Relaxed structures from a DFT study of an O vacancy holding one H in amorphous In-Zn oxide (In:Zn = 2:1)

They can include metastable forms and reference structures, such as a clean host or a free molecule. Learned potentials proposed many of the starting structures, and made any amorphous part.

A periodic cell (HIn48O95Zn24, charge +1), relaxed in r2SCAN:
168
Lattice="12.9793 0 0 0 12.9793 0 0 0 12.9793" pbc="T T T"
O 10.601 5.197 0.064
In 7.394 1.63 0.296
O 0.409 1.983 0.393
Zn 10.311 3.296 0.407
In 12.557 11.025 0.433
In 10.328 8.681 0.519
In 4.279 7.592 0.554
O 10.935 12.524 0.562
O 4.795 5.573 0.705
O 2.16 6.945 0.658
O 12.085 7.301 0.717
Zn 7.674 6.813 0.848
Zn 7.124 9.947 0.829
O 8.974 10.47 0.752
O 5.295 1.403 0.955
O 8.498 3.162 1.059
O 6.296 8.197 1.077
O 3.966 9.633 1.141
Zn 1.937 0.59 1.244
In 2.761 4.908 1.24
O 7.732 0.134 1.746
O 11.476 9.853 1.843
In 5.668 12.379 1.838
O 9.297 7.411 1.903
Zn 0.661 7.504 1.874
O 0.771 12.071 1.878
In 2.309 10.533 2.014
In 0.25 3.043 2.122
In 10.882 5.933 2.147
O 11.193 3.695 2.192
In 9.675 11.983 2.241
O 3.512 12.429 2.249
O 0.955 5.001 2.373
O 2.11 1.986 2.619
O 7.283 5.751 2.583
Zn 8.362 4.144 2.691
O 6.443 10.6 2.703
In 4.223 2.034 2.814
O 3.89 4.105 2.893
In 5.3 5.596 2.916
O 3.962 7.239 2.934
In 5.09 9.053 2.94
O 1.155 9.026 3.039
O 9.851 0.865 3.386
O 12.212 7.067 3.423
Zn 12.838 12.723 3.51
O 5.665 0.716 3.639
O 12.651 1.738 3.691
In 11.994 9.358 3.766
In 7.734 0.949 3.855
O 9.657 5.442 3.923
In 8.399 7.158 3.944
O 11.378 11.55 3.913
In 10.732 2.624 4.041
O 3.511 10.173 3.988
O 8.543 11.775 4.064
Zn 3.213 12.335 4.153
O 8.273 3.017 4.274
Zn 2.567 8.194 4.256
O 6.48 8.187 4.312
In 0.422 5.645 4.41
In 7.473 10.123 4.572
O 9.229 8.955 4.742
O 1.326 12.845 4.843
In 1.416 2.054 4.863
O 3.576 2.08 4.906
O 5.591 4.881 4.937
O 11.901 4.213 5.01
In 10.098 12.486 5.315
O 1.656 4.228 5.365
Zn 7.444 4.344 5.464
In 3.747 4.09 5.625
O 1.4 7.162 5.599
O 3.939 8.151 5.796
O 11.995 9.346 5.812
O 10.694 1.469 5.93
O 7.681 6.283 5.867
O 7.987 0.613 6.028
In 10.361 5.143 6.01
In 5.612 6.87 5.984
O 3.597 12.297 6.047
In 4.036 10.222 6.109
O 6.204 10.662 6.152
Zn 4.228 1.177 6.46
Zn 0.481 8.584 6.731
In 10.114 9.21 6.697
O 10.201 7.024 6.843
In 1.489 12.115 6.818
Zn 6.68 12.483 6.907
O 0.78 2.235 6.957
O 8.769 4.014 6.989
Zn 2.803 7.045 7.029
O 1.882 10.045 7
O 9.824 11.321 7.038
O 4.106 5.613 7.055
In 9.082 1.976 7.219
Zn 0.669 4.286 7.194
Zn 12.067 1.408 7.301
O 3.586 2.865 7.432
Zn 8.112 7.081 7.589
O 12.626 12.566 7.683
O 11.808 4.759 7.808
O 5.383 0.681 7.858
O 6.019 7.565 7.923
O 8.391 9.036 7.952
In 6.399 9.664 8.199
O 4.353 10.361 8.242
O 0.076 7.712 8.44
In 11.178 6.682 8.647
O 2.363 12.937 8.629
In 2.047 2.049 8.673
O 10.772 1.984 8.655
O 1.843 4.865 8.697
O 6.875 11.634 8.734
O 6.235 3.77 8.769
O 8.191 1.071 8.927
In 4.064 4.373 8.86
Zn 8.015 4.527 8.866
O 2.961 7.757 8.905
In 8.958 11.772 8.854
In 2.466 9.784 9.089
In 4.339 12.289 9.159
O 8.746 6.357 9.323
O 10.597 8.671 9.277
Zn 1.377 6.573 9.423
In 6.271 1.841 9.453
In 11.579 3.61 9.688
In 12.574 12.335 9.693
O 0.634 10.475 9.795
In 4.911 7.54 9.868
O 0.397 2.409 10.02
O 3.396 2.581 10.237
O 9.241 3.742 10.211
In 8.588 8.582 10.188
O 10.508 12.519 10.156
O 6.447 8.879 10.255
In 12.309 8.985 10.341
In 9.528 1.586 10.487
O 4.627 5.589 10.465
O 11.428 5.586 10.456
O 5.436 0.295 10.671
O 8.465 10.712 10.667
O 3.384 11.025 10.677
O 0.628 7.466 11.096
Zn 6.882 11.942 11.181
In 9.313 5.601 11.374
O 6.234 2.711 11.646
O 3.851 8.376 11.615
In 1.588 2.61 11.725
Zn 1.955 11.837 11.691
O 0.081 12.508 11.687
O 8.311 0.383 11.804
O 10.959 2.343 11.809
O 9.341 7.709 11.914
In 4.369 1.657 12.035
In 5.708 4.699 11.99
O 11.34 9.985 11.975
In 9.762 11.586 12.027
Zn 4.492 10.212 12.133
H 0.696 4.554 12.229
In 12.53 5.924 12.235
Zn 1.907 8.398 12.22
O 7.448 5.69 12.288
O 2.586 0.617 12.355
Zn 11.99 0.928 12.597
O 3.149 3.419 12.839
O 5.98 11.263 12.811
O 1.486 10.189 12.923

A periodic cell (HIn48O95Zn24, charge +1), relaxed in HSE06:
168
Lattice="12.9793 0 0 0 12.9793 0 0 0 12.9793" pbc="T T T"
O 10.605 5.154 0.075
In 7.38 1.611 0.261
O 0.381 1.99 0.385
Zn 10.304 3.257 0.413
In 12.554 11.028 0.444
In 4.299 7.6 0.536
In 10.336 8.672 0.562
O 10.928 12.505 0.565
O 4.786 5.591 0.669
O 2.181 6.952 0.668
O 12.073 7.271 0.707
Zn 7.71 6.846 0.787
Zn 7.126 9.978 0.805
O 8.996 10.471 0.803
O 5.284 1.385 0.939
O 8.489 3.114 1.049
O 6.308 8.211 1.052
O 3.968 9.626 1.128
In 2.774 4.913 1.213
Zn 1.957 0.579 1.251
O 7.725 0.152 1.74
O 11.543 9.81 1.834
In 5.667 12.392 1.822
O 9.321 7.389 1.934
Zn 0.659 7.488 1.859
O 0.777 12.063 1.877
In 2.318 10.526 1.987
In 0.271 3.037 2.114
O 11.207 3.688 2.209
In 10.88 5.913 2.165
In 9.645 12.031 2.237
O 3.515 12.394 2.232
O 1 4.963 2.382
O 2.134 1.969 2.621
O 7.274 5.753 2.559
Zn 8.313 4.117 2.663
O 6.422 10.62 2.689
In 4.238 2.048 2.82
O 3.937 4.096 2.817
In 5.298 5.607 2.897
O 3.984 7.25 2.929
In 5.093 9.06 2.912
O 1.189 9.028 3.021
O 9.839 0.899 3.399
O 12.255 7.033 3.393
Zn 12.848 12.738 3.512
O 5.665 0.724 3.614
O 12.683 1.765 3.7
In 12.087 9.381 3.727
In 7.724 0.964 3.862
In 8.36 7.143 3.913
O 11.376 11.568 3.895
O 9.644 5.449 3.952
O 3.537 10.17 3.999
In 10.771 2.632 4.052
O 8.538 11.786 4.053
Zn 3.203 12.31 4.138
O 8.191 3.028 4.259
Zn 2.602 8.211 4.266
O 6.464 8.211 4.295
In 0.448 5.636 4.399
In 7.436 10.155 4.554
O 9.151 8.948 4.688
In 1.448 2.068 4.866
O 3.599 2.118 4.918
O 5.557 4.933 4.929
O 1.333 12.866 4.852
O 11.898 4.25 5.035
In 10.089 12.503 5.297
O 1.678 4.234 5.361
Zn 7.433 4.381 5.454
O 1.422 7.163 5.587
In 3.758 4.105 5.674
O 12.008 9.264 5.74
O 3.956 8.185 5.826
O 10.702 1.479 5.926
O 7.671 6.321 5.877
O 8.044 0.601 6.025
In 10.345 5.169 6.019
In 5.619 6.906 5.977
O 3.594 12.294 6.033
In 4.084 10.248 6.121
O 6.251 10.681 6.201
Zn 4.232 1.165 6.465
In 10.098 9.165 6.527
Zn 0.493 8.586 6.729
In 1.504 12.127 6.811
O 10.168 7.044 6.889
O 0.778 2.256 6.954
O 8.769 4.027 6.978
Zn 2.817 7.046 7.023
O 1.891 10.068 7.01
O 9.936 11.241 6.96
Zn 6.795 12.518 7.031
O 4.139 5.637 7.074
In 9.092 1.988 7.218
Zn 0.631 4.298 7.189
Zn 12.075 1.393 7.298
O 3.6 2.871 7.453
Zn 8.106 7.128 7.623
O 12.655 12.565 7.688
O 11.77 4.783 7.824
O 5.385 0.648 7.87
O 6.056 7.631 7.899
O 8.474 9.148 8.018
In 6.418 9.704 8.232
O 4.381 10.418 8.26
O 0.047 7.732 8.44
O 2.353 0.01 8.598
O 1.85 4.92 8.645
O 10.779 1.945 8.662
In 2.025 2.092 8.673
In 11.175 6.704 8.676
O 6.178 3.839 8.826
In 9.122 11.257 8.844
O 7.063 11.638 8.807
O 8.091 1.329 8.914
In 4.038 4.405 8.87
Zn 8.008 4.496 8.881
O 2.961 7.795 8.898
In 2.469 9.809 9.075
In 4.271 12.34 9.175
In 6.187 1.899 9.45
O 8.674 6.373 9.369
Zn 1.368 6.605 9.417
O 10.564 8.584 9.48
In 11.519 3.61 9.685
In 12.524 12.266 9.673
In 4.891 7.552 9.849
O 0.613 10.442 9.783
O 0.397 2.517 10.02
O 10.459 12.384 10.091
O 3.375 2.591 10.233
O 9.286 3.753 10.197
O 6.429 8.858 10.248
In 8.533 8.457 10.31
In 9.496 1.508 10.419
In 12.318 8.968 10.407
O 4.594 5.625 10.471
O 11.416 5.588 10.469
O 5.398 0.318 10.652
O 3.349 11.038 10.663
O 8.491 10.565 10.764
O 0.633 7.452 11.109
Zn 6.907 11.947 11.078
In 9.314 5.547 11.402
O 3.857 8.389 11.611
O 0.05 12.504 11.645
In 1.566 2.607 11.728
O 6.191 2.718 11.661
Zn 1.925 11.843 11.69
O 8.307 0.343 11.781
O 10.878 2.264 11.794
In 4.343 1.664 12.04
In 5.69 4.709 11.962
O 11.342 9.97 12.018
In 9.751 11.558 12.048
O 9.23 7.643 12.072
Zn 4.498 10.226 12.113
In 12.514 5.902 12.237
Zn 1.921 8.39 12.228
O 2.562 0.627 12.347
H 0.702 4.573 12.29
O 7.446 5.627 12.286
Zn 11.977 0.916 12.582
O 3.116 3.417 12.826
O 5.995 11.276 12.762
O 1.476 10.196 12.918

A periodic cell (In48O96Zn24), relaxed in r2SCAN:
168
Lattice="12.9793 0 0 0 12.9793 0 0 0 12.9793" pbc="T T T"
O 10.562 5.183 0.053
In 7.434 1.592 0.268
O 0.487 1.822 0.396
Zn 10.332 3.276 0.399
In 12.559 10.987 0.428
In 4.282 7.649 0.545
In 10.307 8.645 0.526
O 10.954 12.498 0.534
O 4.747 5.652 0.699
O 2.182 7.045 0.686
O 8.978 10.449 0.729
Zn 7.636 6.767 0.792
O 12.068 7.273 0.759
Zn 7.131 9.936 0.813
O 5.351 1.354 0.931
O 8.535 3.105 1.076
In 2.687 4.924 1.064
O 6.308 8.197 1.078
O 3.996 9.679 1.135
Zn 1.935 0.564 1.236
O 7.764 0.1 1.732
O 11.436 9.856 1.849
In 5.678 12.366 1.829
Zn 0.668 7.419 1.924
O 9.265 7.374 1.896
O 0.777 12.025 1.876
In 0.317 3.147 1.954
In 2.309 10.509 2.018
O 11.242 3.718 2.156
In 10.869 5.924 2.158
In 9.706 11.959 2.221
O 3.517 12.421 2.235
O 1.001 5.095 2.479
O 2.143 2.018 2.555
O 7.239 5.727 2.565
Zn 8.322 4.122 2.679
O 6.461 10.596 2.699
In 4.247 2.059 2.757
O 3.847 4.109 2.78
In 5.237 5.594 2.872
In 5.101 9.062 2.945
O 3.963 7.281 2.97
O 1.147 9.004 3.048
O 9.873 0.865 3.369
O 12.157 7.077 3.476
Zn 12.847 12.757 3.469
O 5.673 0.715 3.615
O 12.704 1.78 3.577
In 7.75 0.934 3.828
In 12.005 9.342 3.761
O 9.627 5.401 3.91
In 8.367 7.124 3.914
O 11.416 11.555 3.911
In 10.802 2.611 3.986
O 3.514 10.176 3.984
O 8.58 11.752 4.043
Zn 3.227 12.356 4.132
O 8.204 2.997 4.257
Zn 2.573 8.176 4.258
O 6.486 8.187 4.319
In 0.407 5.652 4.445
In 7.496 10.112 4.562
O 9.231 8.915 4.719
In 1.427 2.085 4.791
O 1.336 12.873 4.811
O 3.59 2.09 4.863
O 5.555 4.885 4.902
O 11.889 4.2 5.015
In 10.122 12.475 5.303
O 1.651 4.224 5.387
Zn 7.408 4.319 5.448
In 3.736 4.085 5.625
O 1.401 7.164 5.618
O 3.941 8.15 5.811
O 11.995 9.332 5.816
O 10.722 1.465 5.901
O 7.671 6.253 5.86
O 8.023 0.58 6.006
In 10.335 5.116 5.997
In 5.606 6.858 5.967
O 3.598 12.298 6.03
In 4.038 10.222 6.095
O 6.215 10.649 6.135
Zn 4.234 1.181 6.428
Zn 0.478 8.578 6.748
In 10.106 9.163 6.663
In 1.487 12.12 6.777
O 0.798 2.205 6.935
O 10.194 6.986 6.86
Zn 6.704 12.467 6.893
O 8.76 3.986 6.973
Zn 2.806 7.031 7.034
O 1.885 10.047 6.987
O 9.831 11.279 7.006
O 4.112 5.602 7.057
In 9.107 1.956 7.197
Zn 0.664 4.253 7.198
Zn 12.085 1.394 7.281
O 3.58 2.841 7.405
Zn 8.107 7.044 7.592
O 12.616 12.536 7.647
O 5.395 0.66 7.825
O 11.803 4.716 7.815
O 6.028 7.542 7.913
O 8.409 9.001 7.95
In 6.411 9.638 8.183
O 4.366 10.348 8.225
O 0.066 7.674 8.445
O 10.796 1.955 8.647
O 2.339 12.913 8.609
In 2.039 2.035 8.677
O 6.239 3.728 8.701
O 1.849 4.837 8.691
In 11.173 6.62 8.667
O 6.909 11.602 8.705
In 4.077 4.333 8.845
In 8.986 11.726 8.83
O 8.213 1.04 8.899
Zn 8.009 4.485 8.86
O 2.96 7.739 8.905
In 2.477 9.769 9.075
In 4.321 12.284 9.116
O 8.737 6.311 9.335
O 10.585 8.578 9.342
In 6.295 1.814 9.432
Zn 1.382 6.539 9.426
In 11.62 3.56 9.712
O 0.618 10.413 9.748
In 12.596 12.283 9.656
In 4.916 7.502 9.871
O 0.446 2.415 10.064
O 10.529 12.475 10.128
O 3.436 2.537 10.188
O 9.24 3.699 10.2
In 8.58 8.532 10.202
O 6.446 8.856 10.241
In 12.32 8.927 10.347
O 4.624 5.553 10.444
In 9.543 1.55 10.466
O 11.461 5.523 10.481
O 5.466 0.227 10.617
O 8.489 10.668 10.647
O 3.373 11.025 10.648
O 0.633 7.407 11.11
Zn 6.907 11.892 11.141
In 9.238 5.532 11.396
O 6.301 2.635 11.588
O 3.851 8.393 11.589
O 0.083 12.439 11.65
Zn 1.969 11.841 11.699
O 8.343 0.332 11.779
O 10.974 2.312 11.799
In 1.686 2.703 11.777
In 4.433 1.559 11.995
In 5.541 4.571 12.045
O 9.226 7.65 11.972
O 11.341 9.92 11.98
In 9.783 11.551 12.007
Zn 4.493 10.228 12.101
Zn 1.897 8.389 12.215
O 2.638 0.59 12.347
O 7.348 5.558 12.293
In 12.521 5.888 12.269
Zn 12.039 0.897 12.545
O 3.528 3.42 12.733
O 0.935 4.452 12.756
O 5.997 11.249 12.783
O 1.493 10.182 12.909

A periodic cell (HIn48O95Zn24, net moment 1 μB), relaxed in r2SCAN:
168
Lattice="12.9793 0 0 0 12.9793 0 0 0 12.9793" pbc="T T T"
O 10.585 5.076 0.046
H 0.838 4.689 0.141
In 7.398 1.595 0.254
O 0.361 1.919 0.426
In 12.568 10.984 0.431
Zn 10.255 3.208 0.462
In 4.293 7.593 0.536
In 10.366 8.62 0.543
O 10.94 12.44 0.597
O 4.736 5.558 0.657
O 2.208 6.987 0.691
O 12.088 7.159 0.653
Zn 7.693 6.835 0.775
Zn 7.142 9.941 0.803
O 9.005 10.422 0.819
O 5.282 1.369 0.912
O 8.445 3.113 1.126
In 2.688 4.877 1.127
O 6.301 8.193 1.065
O 3.985 9.64 1.122
Zn 1.908 0.576 1.205
O 7.748 0.126 1.74
Zn 0.64 7.427 1.841
O 11.572 9.754 1.821
In 5.677 12.367 1.804
O 9.32 7.355 1.907
O 0.776 12.042 1.875
In 2.318 10.51 1.992
In 0.269 3.079 2.118
In 10.901 5.884 2.118
O 11.198 3.676 2.216
O 3.509 12.434 2.215
In 9.665 11.967 2.266
O 1.021 5.003 2.516
O 7.266 5.753 2.538
O 2.101 1.974 2.562
Zn 8.331 4.142 2.722
O 6.445 10.601 2.687
In 4.208 1.998 2.763
O 3.868 4.067 2.794
In 5.279 5.549 2.838
In 5.095 9.051 2.917
O 3.998 7.234 2.954
O 1.195 8.975 3.009
O 9.87 0.873 3.418
O 12.208 7.046 3.413
Zn 12.824 12.732 3.49
O 5.676 0.714 3.611
O 12.664 1.752 3.697
In 12.081 9.318 3.732
In 7.738 0.957 3.849
O 9.651 5.424 3.922
In 8.373 7.135 3.887
O 11.368 11.534 3.876
O 3.522 10.19 3.966
In 10.748 2.636 4.077
O 8.539 11.789 4.078
Zn 3.18 12.334 4.117
Zn 2.589 8.175 4.236
O 8.271 3.011 4.308
O 6.48 8.207 4.304
In 0.427 5.648 4.453
O 9.201 8.954 4.622
In 7.448 10.147 4.557
O 3.56 2.038 4.846
O 1.299 12.847 4.843
In 1.406 2.051 4.891
O 5.602 4.854 4.867
O 11.907 4.217 5.058
In 10.117 12.524 5.306
O 1.651 4.192 5.397
In 3.752 4.073 5.537
Zn 7.438 4.341 5.495
O 1.403 7.17 5.607
O 7.672 6.293 5.845
O 3.935 8.186 5.785
O 12.039 9.291 5.765
In 5.608 6.886 5.911
O 8.073 0.61 6.027
O 10.748 1.486 5.988
In 10.353 5.176 5.999
O 3.578 12.294 6.01
In 4.061 10.247 6.094
O 6.232 10.692 6.176
Zn 4.296 1.146 6.388
In 10.103 9.193 6.497
O 10.145 7.073 6.819
Zn 0.501 8.589 6.765
In 1.504 12.128 6.819
O 4.121 5.642 6.938
O 8.816 4.043 6.993
Zn 2.808 7.054 7.009
O 1.886 10.054 7.022
O 9.936 11.253 6.954
Zn 6.841 12.515 7.025
O 0.823 2.227 7.07
In 9.108 1.993 7.25
Zn 0.649 4.267 7.227
O 3.675 2.864 7.324
Zn 12.104 1.385 7.384
Zn 8.062 7.127 7.574
O 12.634 12.522 7.695
O 5.401 0.62 7.827
O 11.786 4.862 7.814
O 6.027 7.602 7.862
O 8.44 9.128 7.943
In 6.4 9.69 8.184
O 4.37 10.377 8.242
O 0.062 7.71 8.468
O 6.263 3.871 8.642
O 1.939 4.841 8.616
In 11.11 6.811 8.626
O 2.388 12.945 8.613
In 2.242 2.08 8.703
In 4.168 4.435 8.725
O 10.855 1.999 8.755
O 7.082 11.614 8.774
O 8.069 1.36 8.929
Zn 8.026 4.549 8.863
O 2.951 7.739 8.881
In 9.145 11.185 8.854
In 2.476 9.768 9.093
In 4.327 12.298 9.167
O 8.655 6.43 9.322
In 6.105 1.944 9.421
Zn 1.378 6.494 9.416
O 10.546 8.779 9.393
In 11.38 3.821 9.68
In 12.498 12.148 9.68
In 4.889 7.541 9.844
O 0.628 10.367 9.849
O 3.912 2.517 9.996
O 10.444 12.361 10.094
O 9.265 3.792 10.212
O 6.407 8.879 10.223
In 8.509 8.46 10.287
In 9.479 1.491 10.432
O 4.611 5.596 10.415
In 12.326 8.847 10.433
O 11.213 5.89 10.487
O 5.452 0.244 10.662
O 3.365 11.017 10.669
O 8.455 10.551 10.786
O 0.099 3.923 10.854
O 0.679 7.327 11.109
Zn 6.91 11.917 11.081
In 9.261 5.59 11.439
O 6.269 2.69 11.642
O 3.851 8.379 11.596
O 0.043 12.496 11.646
In 1.446 2.616 11.729
Zn 1.923 11.826 11.663
O 8.307 0.286 11.797
O 10.754 2.146 11.913
In 4.36 1.634 11.99
In 5.622 4.648 11.954
O 11.346 9.921 12.003
O 9.138 7.675 12.093
Zn 4.502 10.217 12.115
In 9.736 11.538 12.066
In 12.553 5.677 12.155
Zn 1.905 8.352 12.22
O 2.537 0.637 12.283
O 7.367 5.636 12.27
Zn 11.94 0.87 12.635
O 3.167 3.418 12.636
O 6.006 11.244 12.783
O 1.493 10.17 12.897

A periodic cell (HIn48O95Zn24, net moment 1 μB), relaxed in HSE06:
168
Lattice="12.9793 0 0 0 12.9793 0 0 0 12.9793" pbc="T T T"
O 10.579 5.075 0.047
H 0.809 4.7 0.142
In 7.383 1.591 0.253
O 0.356 1.913 0.435
In 12.566 10.974 0.442
Zn 10.242 3.212 0.465
In 4.3 7.588 0.53
O 4.744 5.566 0.622
In 10.364 8.615 0.552
O 10.935 12.416 0.602
O 2.218 6.975 0.686
O 12.073 7.146 0.653
Zn 7.69 6.837 0.786
Zn 7.139 9.953 0.808
O 9.01 10.429 0.829
O 5.271 1.353 0.901
O 8.431 3.096 1.122
In 2.702 4.875 1.101
O 6.298 8.198 1.061
O 3.975 9.619 1.12
Zn 1.922 0.563 1.209
O 7.739 0.135 1.746
Zn 0.639 7.409 1.827
O 11.588 9.728 1.819
In 5.671 12.375 1.805
O 9.324 7.346 1.913
O 0.78 12.025 1.879
In 2.319 10.494 1.981
In 0.289 3.07 2.116
In 10.895 5.878 2.123
O 11.215 3.677 2.225
O 3.512 12.393 2.211
In 9.648 11.995 2.263
O 1.06 4.966 2.522
O 7.248 5.752 2.548
O 2.118 1.947 2.576
O 3.907 4.05 2.709
Zn 8.305 4.129 2.715
O 6.423 10.607 2.687
In 4.215 2.006 2.771
In 5.265 5.552 2.833
O 4.006 7.233 2.943
In 5.092 9.047 2.905
O 1.2 8.969 2.998
O 9.853 0.896 3.43
O 12.23 7.016 3.398
Zn 12.837 12.727 3.5
O 5.675 0.724 3.594
O 12.693 1.763 3.705
In 12.109 9.305 3.713
In 7.73 0.967 3.854
O 9.637 5.431 3.93
In 8.354 7.127 3.886
O 11.358 11.551 3.868
O 3.523 10.168 3.971
In 10.789 2.626 4.077
O 8.533 11.79 4.071
Zn 3.171 12.311 4.11
Zn 2.597 8.175 4.24
O 8.193 3.016 4.298
O 6.468 8.212 4.293
In 0.438 5.629 4.443
In 7.432 10.152 4.54
O 9.153 8.943 4.629
In 1.428 2.055 4.899
O 3.573 2.075 4.861
O 5.55 4.889 4.865
O 1.304 12.859 4.865
O 11.89 4.232 5.055
In 10.102 12.519 5.301
O 1.658 4.193 5.402
Zn 7.413 4.353 5.486
In 3.749 4.081 5.598
O 1.408 7.158 5.602
O 12.021 9.258 5.728
O 7.651 6.294 5.848
O 3.936 8.191 5.797
In 5.601 6.899 5.913
O 8.088 0.611 6.028
O 10.749 1.472 5.987
In 10.342 5.182 5.997
O 3.586 12.284 5.994
In 4.075 10.246 6.094
O 6.238 10.686 6.168
Zn 4.28 1.14 6.402
In 10.09 9.187 6.465
Zn 0.494 8.59 6.748
O 10.144 7.072 6.824
In 1.52 12.132 6.824
O 9.959 11.239 6.947
O 8.82 4.034 6.981
O 4.142 5.645 6.976
Zn 2.816 7.046 7.017
O 1.882 10.067 7.022
Zn 6.848 12.517 7.025
O 0.834 2.232 7.078
In 9.117 1.993 7.247
Zn 0.664 4.268 7.252
Zn 12.11 1.384 7.387
O 3.668 2.864 7.353
Zn 8.056 7.137 7.579
O 12.676 12.539 7.732
O 5.411 0.619 7.829
O 11.785 4.873 7.816
O 6.025 7.632 7.847
O 8.455 9.136 7.938
In 6.415 9.7 8.181
O 4.383 10.391 8.236
O 0.05 7.723 8.458
O 1.95 4.889 8.617
In 11.114 6.823 8.622
O 2.434 12.949 8.582
In 2.243 2.061 8.721
O 6.257 3.867 8.675
O 10.851 2.007 8.754
In 4.163 4.432 8.756
In 9.162 11.154 8.847
O 7.117 11.611 8.759
O 8.075 1.407 8.936
Zn 8.033 4.534 8.87
O 2.954 7.774 8.886
In 2.476 9.793 9.079
In 4.343 12.298 9.168
O 8.637 6.434 9.327
In 6.1 1.943 9.422
Zn 1.374 6.532 9.42
O 10.546 8.766 9.416
In 11.374 3.835 9.662
In 12.485 12.129 9.692
In 4.888 7.558 9.83
O 0.619 10.359 9.839
O 3.914 2.522 9.999
O 10.441 12.341 10.086
O 9.287 3.805 10.221
O 6.419 8.869 10.201
In 8.51 8.457 10.295
In 9.485 1.49 10.431
O 4.65 5.617 10.407
In 12.319 8.853 10.442
O 11.215 5.901 10.478
O 5.45 0.254 10.655
O 3.36 11.018 10.656
O 8.465 10.547 10.783
O 0.062 3.905 10.864
O 0.66 7.344 11.115
Zn 6.919 11.932 11.095
In 9.278 5.604 11.435
O 3.864 8.373 11.598
O 0.036 12.487 11.643
In 1.412 2.61 11.731
O 6.246 2.703 11.662
Zn 1.921 11.829 11.665
O 8.309 0.29 11.8
O 10.722 2.107 11.94
In 5.666 4.674 11.937
In 4.343 1.657 11.99
O 11.35 9.92 12.016
O 9.149 7.684 12.092
Zn 4.493 10.216 12.117
In 9.737 11.526 12.067
In 12.534 5.676 12.152
Zn 1.915 8.345 12.218
O 2.539 0.637 12.284
O 7.402 5.634 12.277
Zn 11.936 0.855 12.647
O 3.114 3.409 12.628
O 5.999 11.245 12.784
O 1.487 10.169 12.9
